Relaxed crystal structures

ZrTi4N5 (I4/m), relaxed in r2SCAN:
{"group": "I4/m", "cell": {"a": 6.819, "c": 4.327}, "sites": [["Zr", "2a", 0, 0, 0], ["Ti", "8h", 0.1963, 0.4024, 0], ["N", "2b", 0, 0, 0.5], ["N", "8h", 0.3075, 0.1027, 0]]}

ZrTi4N5 (I4/m), relaxed in PBEsol:
{"group": "I4/m", "cell": {"a": 6.771, "c": 4.298}, "sites": [["Zr", "2a", 0, 0, 0], ["Ti", "8h", 0.1967, 0.4014, 0], ["N", "2b", 0, 0, 0.5], ["N", "8h", 0.308, 0.1028, 0]]}

Cr4ZrN5 (I4/m), relaxed in r2SCAN:
{"group": "I4/m", "cell": {"a": 6.697, "c": 4.323}, "sites": [["Zr", "2a", 0, 0, 0], ["Cr", "8h", 0.1916, 0.4012, 0], ["N", "2b", 0, 0, 0.5], ["N", "8h", 0.3101, 0.1064, 0]]}

Cr4ZrN5 (I4/m), relaxed in PBEsol:
{"group": "I4/m", "cell": {"a": 6.602, "c": 4.241}, "sites": [["Zr", "2a", 0, 0, 0], ["Cr", "8h", 0.1868, 0.4022, 0], ["N", "2b", 0, 0, 0.5], ["N", "8h", 0.3121, 0.1102, 0]]}

Cr4ZrN5 (C2/m), relaxed in r2SCAN:
{"group": "C2/m", "cell": {"a": 9.939, "b": 3.035, "c": 7.338, "beta": 119.36}, "sites": [["Zr", "2a", 0, 0, 0], ["Cr", "4i", 0.1914, 0, 0.7928], ["Cr", "4i", 0.395, 0, 0.5875], ["N", "2c", 0, 0, 0.5], ["N", "4i", 0.2048, 0, 0.308], ["N", "4i", 0.3947, 0, 0.1086]]}

Cr4ZrN5 (R-3m), relaxed in r2SCAN:
{"group": "R-3m", "cell": {"a": 3.046, "c": 35.565}, "sites": [["Zr", "3a", 0, 0, 0], ["Cr", "6c", 0, 0, 0.4037], ["Cr", "6c", 0, 0, 0.1986], ["N", "6c", 0, 0, 0.2946], ["N", "6c", 0, 0, 0.1025], ["N", "3b", 0, 0, 0.5]]}

Cr4ZrN5 (P63/mmc), relaxed in r2SCAN:
{"group": "P6_3/mmc", "cell": {"a": 3.028, "c": 24.014}, "sites": [["Zr", "2d", "2/3", "1/3", 0.25], ["Cr", "4f", "1/3", "2/3", 0.0476], ["Cr", "4e", 0, 0, 0.143], ["N", "2a", 0, 0, 0], ["N", "4f", "2/3", "1/3", 0.0953], ["N", "4f", "1/3", "2/3", 0.1903]]}
